Relaxed structures from a DFT study of the gas-phase protolysis Al(CH3)2Cl + CH3OH → Al(CH3O)(CH3)2 + HCl

They can include metastable forms and fragments. Learned potentials proposed many of the starting structures.

The reactants' complex (1 Al, 3 C, 1 Cl, 10 H and 1 O atoms, singlet), relaxed in ωB97X-D3(BJ):
16
pbc="F F F"
Al -0.128 -0.512 0.583
C 1.502 -0.973 1.555
H 1.33 -1.844 2.211
H 1.85 -0.157 2.214
H 2.335 -1.237 0.88
C -0.804 -1.525 -0.945
H -1.025 -2.564 -0.644
H -0.07 -1.583 -1.767
H -1.742 -1.114 -1.354
Cl -1.67 0.33 1.847
C -0.529 1.929 -1.039
H -0.861 1.244 -1.827
H -1.385 2.22 -0.414
H -0.044 2.807 -1.487
O 0.439 1.199 -0.249
H 0.803 1.777 0.436
